Relaxed structures: Fm-3m DyH2(110) on P63mc GaN(11-20)

3 cells of DyH2(110) on 2 of GaN(11-20), with [001] along [0001]; the film is strained by +0.5% and +0.3% in the plane and +0.0% along its normal. The learned potential PET-MAD placed the film on the substrate, for up to three pairs of terminations. DFT then relaxed up to 6 Å on each side of the interface, with the rest of the substrate held and the rest of the film rigid, and the same atoms of each slab alone.

The interface (21 Dy, 48 Ga, 42 H and 48 N atoms), relaxed in r2SCAN+rVV10:
159
Lattice="5.1828 0 0 0 11.0241 0 0 0 44.8" pbc="T T F"
N 3.25 0.934 7.047
N 0.658 4.575 7.048
N 3.25 6.446 7.047
N 0.658 10.087 7.048
Ga 5.057 0.725 7.276
Ga 2.465 4.783 7.274
Ga 5.057 6.237 7.276
Ga 2.465 10.295 7.274
N 0.642 1.835 8.635
Ga 2.592 1.857 8.596
N 3.233 3.675 8.634
Ga 5.181 3.653 8.595
N 0.642 7.347 8.635
Ga 2.592 7.369 8.596
N 3.233 9.187 8.634
Ga 5.181 9.165 8.595
N 3.223 0.927 10.224
N 0.632 4.583 10.224
N 3.223 6.439 10.224
N 0.632 10.095 10.224
Ga 5.177 0.911 10.252
Ga 2.586 4.6 10.252
Ga 5.177 6.424 10.252
Ga 2.586 10.112 10.252
N 0.639 1.837 11.819
Ga 2.591 1.837 11.819
Ga 0 3.675 11.819
N 3.23 3.675 11.819
N 0.639 7.349 11.819
Ga 2.591 7.349 11.819
Ga 0 9.187 11.819
N 3.23 9.187 11.819
Ga 0 0.919 13.41
N 3.23 0.919 13.41
N 0.639 4.593 13.41
Ga 2.591 4.593 13.41
Ga 0 6.431 13.41
N 3.23 6.431 13.41
N 0.639 10.105 13.41
Ga 2.591 10.105 13.41
N 0.639 1.837 15.001
Ga 2.591 1.837 15.001
Ga 0 3.675 15.001
N 3.23 3.675 15.001
N 0.639 7.349 15.001
Ga 2.591 7.349 15.001
Ga 0 9.187 15.001
N 3.23 9.187 15.001
Ga 0 0.919 16.592
N 3.23 0.919 16.592
N 0.639 4.593 16.592
Ga 2.591 4.593 16.592
Ga 0 6.431 16.592
N 3.23 6.431 16.592
N 0.639 10.105 16.592
Ga 2.591 10.105 16.592
N 0.639 1.837 18.183
Ga 2.591 1.837 18.183
Ga 0 3.675 18.183
N 3.23 3.675 18.183
N 0.639 7.349 18.183
Ga 2.591 7.349 18.183
Ga 0 9.187 18.183
N 3.23 9.187 18.183
N 3.238 0.906 19.745
Ga 0.005 0.908 19.774
N 0.637 4.596 19.777
Ga 2.59 4.596 19.768
Ga 0.002 6.437 19.781
N 3.234 6.425 19.761
N 0.636 10.096 19.795
Ga 2.588 10.096 19.771
Ga 2.59 1.851 21.287
Ga 2.59 7.343 21.331
N 0.644 1.829 21.366
N 3.219 3.687 21.368
Ga 5.175 3.669 21.356
N 0.641 7.352 21.376
N 3.227 9.172 21.355
Ga 5.179 9.19 21.415
N 3.282 0.857 22.82
N 3.252 6.434 22.926
Ga 2.565 10.08 22.936
Ga 0.04 0.891 22.997
N 0.611 4.611 22.954
Ga 2.56 4.607 22.982
Ga 0.02 6.456 22.999
N 0.616 10.077 23.052
Ga 2.596 1.857 24.206
Ga 5.035 3.641 24.43
Ga 2.604 7.517 24.364
N 0.719 1.933 24.511
N 3.155 3.623 24.542
N 0.698 7.252 24.613
N 3.149 9.309 24.58
Ga 5.083 9.151 24.815
H 3.29 6.891 25.801
H 3.086 1.166 25.912
H 0.269 4.378 26.097
Dy 1.993 10.263 26.431
Dy 1.767 2.817 26.61
Dy 1.444 6.272 26.58
H 0.774 0.922 26.899
H 2.815 4.696 26.881
H 1.498 8.291 27.443
H 3.118 2.71 28.342
H 3.015 6.529 28.311
H 0.582 10.149 28.333
H 3.136 10.116 28.287
Dy 4.469 0.914 28.421
H 0.416 2.822 28.364
H 0.329 6.429 28.416
Dy 4.472 8.357 28.384
Dy 4.257 4.617 28.471
H 0.525 8.307 30.144
H 3.095 8.294 30.131
H 0.51 0.947 30.201
H 3.084 0.958 30.196
Dy 1.776 2.786 30.193
H 0.48 4.618 30.214
H 3.051 4.623 30.239
Dy 1.779 6.428 30.239
Dy 1.816 10.167 30.226
Dy 4.381 0.948 32.011
H 0.494 2.786 32.011
H 3.086 2.786 32.011
Dy 4.381 4.623 32.011
H 0.494 6.46 32.011
H 3.086 6.46 32.011
Dy 4.381 8.298 32.011
H 0.494 10.135 32.011
H 3.086 10.135 32.011
H 0.478 0.949 33.847
H 3.103 0.949 33.848
Dy 1.791 2.784 33.834
H 0.478 4.624 33.847
H 3.103 4.624 33.848
Dy 1.791 6.459 33.834
H 0.478 8.299 33.847
H 3.103 8.298 33.848
Dy 1.791 10.133 33.834
Dy 4.382 0.942 35.732
H 0.478 2.78 35.679
H 3.104 2.781 35.676
Dy 4.382 4.617 35.732
H 0.478 6.454 35.679
H 3.104 6.456 35.676
Dy 4.382 8.291 35.732
H 0.478 10.129 35.679
H 3.104 10.131 35.676
Dy 1.794 2.776 37.336
Dy 1.794 6.451 37.336
Dy 1.794 10.126 37.336
H 3.024 0.94 37.645
H 3.024 4.614 37.645
H 3.024 8.289 37.645
H 0.562 0.944 37.65
H 0.562 4.619 37.65
H 0.562 8.293 37.65

The strained slab of Fm-3m DyH2(110) alone (21 Dy and 42 H atoms), relaxed in r2SCAN+rVV10:
63
Lattice="5.1828 0 0 0 11.0241 0 0 0 25.6" pbc="T T F"
H 0.536 0.928 7.266
H 3.035 0.928 7.266
H 0.536 4.603 7.266
H 3.035 4.603 7.266
H 0.536 8.278 7.266
H 3.035 8.278 7.266
Dy 1.785 2.766 7.537
Dy 1.785 6.44 7.537
Dy 1.785 10.115 7.537
Dy 4.377 0.929 9.143
Dy 4.377 4.604 9.143
Dy 4.377 8.278 9.143
H 0.447 2.766 9.161
H 3.123 2.766 9.161
H 0.447 6.441 9.161
H 3.123 6.441 9.161
H 0.447 10.116 9.161
H 3.123 10.116 9.161
H 0.478 0.93 10.992
H 3.092 0.93 10.992
Dy 1.785 2.767 10.986
H 0.478 4.605 10.992
H 3.092 4.604 10.992
Dy 1.785 6.442 10.986
H 0.478 8.279 10.992
H 3.092 8.279 10.992
Dy 1.785 10.117 10.986
Dy 4.376 0.931 12.801
H 0.489 2.768 12.801
H 3.081 2.768 12.801
Dy 4.376 4.606 12.801
H 0.489 6.443 12.801
H 3.081 6.443 12.801
Dy 4.376 8.28 12.801
H 0.489 10.118 12.801
H 3.081 10.118 12.801
H 0.473 0.932 14.637
H 3.098 0.931 14.638
Dy 1.786 2.767 14.624
H 0.473 4.606 14.637
H 3.098 4.606 14.638
Dy 1.786 6.441 14.624
H 0.473 8.281 14.637
H 3.098 8.281 14.638
Dy 1.786 10.116 14.624
Dy 4.378 0.924 16.522
H 0.473 2.762 16.469
H 3.099 2.764 16.466
Dy 4.378 4.599 16.522
H 0.473 6.437 16.469
H 3.099 6.439 16.466
Dy 4.378 8.274 16.522
H 0.473 10.111 16.469
H 3.099 10.113 16.466
Dy 1.789 2.759 18.126
Dy 1.789 6.433 18.126
Dy 1.789 10.108 18.126
H 0.558 0.926 18.44
H 3.019 0.922 18.435
H 0.558 4.601 18.44
H 3.019 4.597 18.435
H 0.558 8.276 18.44
H 3.019 8.271 18.435
